Relaxed structures: La3AsOS2

In La3AsOS2, every La atom was replaced by Sc or Y. Each began in the structure of La3AsOS2, and the atoms and the lattice relaxed within its symmetry.

Sc3AsOS2 (C2/m), relaxed in PBEsol (VASP):
{"group": "C2/m", "cell": {"a": 16.799, "b": 3.559, "c": 9.157, "beta": 107.97}, "sites": [["As", "4i", 0.0838, 0, 0.7333], ["O", "4i", 0.0404, 0.5, 0.1412], ["S", "4i", 0.1581, 0.5, 0.4661], ["S", "4i", 0.1935, 0, 0.1404], ["Sc", "4i", 0.0718, 0, 0.2711], ["Sc", "4i", 0.0901, 0.5, 0.9555], ["Sc", "4i", 0.2241, 0, 0.6715]]}

Y3AsOS2 (C2/m), relaxed in PBEsol (VASP):
{"group": "C2/m", "cell": {"a": 18.981, "b": 3.839, "c": 8.238, "beta": 104.41}, "sites": [["As", "4i", 0.0773, 0, 0.685], ["O", "4i", 0.0403, 0.5, 0.167], ["S", "4i", 0.1763, 0.5, 0.4767], ["S", "4i", 0.1818, 0, 0.1054], ["Y", "4i", 0.0728, 0, 0.327], ["Y", "4i", 0.08, 0.5, 0.9336], ["Y", "4i", 0.2277, 0, 0.7162]]}

Y3AsOS2 (C2/m), held on the lattice of La3AsOS2, relaxed in r2SCAN (VASP):
{"group": "C2/m", "cell": {"a": 20.281, "b": 4.215, "c": 8.487, "beta": 102.79}, "sites": [["As", "4i", 0.0782, 0, 0.7005], ["O", "4i", 0.039, 0.5, 0.167], ["S", "4i", 0.1758, 0.5, 0.4885], ["S", "4i", 0.1792, 0, 0.1326], ["Y", "4i", 0.0695, 0, 0.3272], ["Y", "4i", 0.0738, 0.5, 0.926], ["Y", "4i", 0.2333, 0, 0.7009]]}

Y3AsOS2 (C2/m), held on the lattice of La3AsOS2, relaxed in PBEsol (VASP):
{"group": "C2/m", "cell": {"a": 20.02, "b": 4.163, "c": 8.352, "beta": 102.65}, "sites": [["As", "4i", 0.0788, 0, 0.6974], ["O", "4i", 0.0388, 0.5, 0.1686], ["S", "4i", 0.1757, 0.5, 0.4884], ["S", "4i", 0.1784, 0, 0.1284], ["Y", "4i", 0.0696, 0, 0.3262], ["Y", "4i", 0.0748, 0.5, 0.9278], ["Y", "4i", 0.2327, 0, 0.703]]}
